Relaxed crystal structures

YGaTeO6 (P312), relaxed in r2SCAN:
{"group": "P312", "cell": {"a": 5.1, "c": 4.893}, "sites": [["Y", "1a", 0, 0, 0], ["Ga", "1d", "1/3", "2/3", 0.5], ["Te", "1f", "2/3", "1/3", 0.5], ["O", "6l", 0.3663, 0.0083, 0.2806]]}

LaGaWO6 (P312), relaxed in r2SCAN:
{"group": "P312", "cell": {"a": 5.158, "c": 5.172}, "sites": [["La", "1a", 0, 0, 0], ["Ga", "1d", "1/3", "2/3", 0.5], ["W", "1f", "2/3", "1/3", 0.5], ["O", "6l", 0.3811, 0.0081, 0.2902]]}

GaAsO4 (I-42m), relaxed in r2SCAN:
{"group": "I-42m", "cell": {"a": 4.262, "c": 8.271}, "sites": [["Ga", "2a", 0, 0, 0], ["As", "2b", 0, 0, 0.5], ["O", "8i", 0.2335, 0.2335, 0.3856]]}

GaSbO4 (Pnc2), relaxed in r2SCAN:
{"group": "Pnc2", "cell": {"a": 4.992, "b": 4.552, "c": 5.588}, "sites": [["Ga", "2a", 0, 0, 0.165], ["Sb", "2b", 0.5, 0, 0.8408], ["O", "4c", 0.1732, 0.2704, 0.388], ["O", "4c", 0.3281, 0.7324, 0.6102]]}

AcGaTeO6 (P312), relaxed in r2SCAN:
{"group": "P312", "cell": {"a": 5.184, "c": 5.413}, "sites": [["Ac", "1a", 0, 0, 0], ["Ga", "1d", "1/3", "2/3", 0.5], ["Te", "1f", "2/3", "1/3", 0.5], ["O", "6l", 0.3832, 0.0084, 0.2973]]}

GaThSbO6 (P312), relaxed in BEEF-vdW:
{"group": "P312", "cell": {"a": 5.246, "c": 5.077}, "sites": [["Th", "1a", 0, 0, 0], ["Ga", "1d", "1/3", "2/3", 0.5], ["Sb", "1f", "2/3", "1/3", 0.5], ["O", "6l", 0.3608, 0.0014, 0.28]]}

InGaTeO6 (P312), relaxed in BEEF-vdW:
{"group": "P312", "cell": {"a": 5.161, "c": 4.679}, "sites": [["In", "1a", 0, 0, 0], ["Ga", "1d", "1/3", "2/3", 0.5], ["Te", "1f", "2/3", "1/3", 0.5], ["O", "6l", 0.361, 0.0075, 0.2706]]}
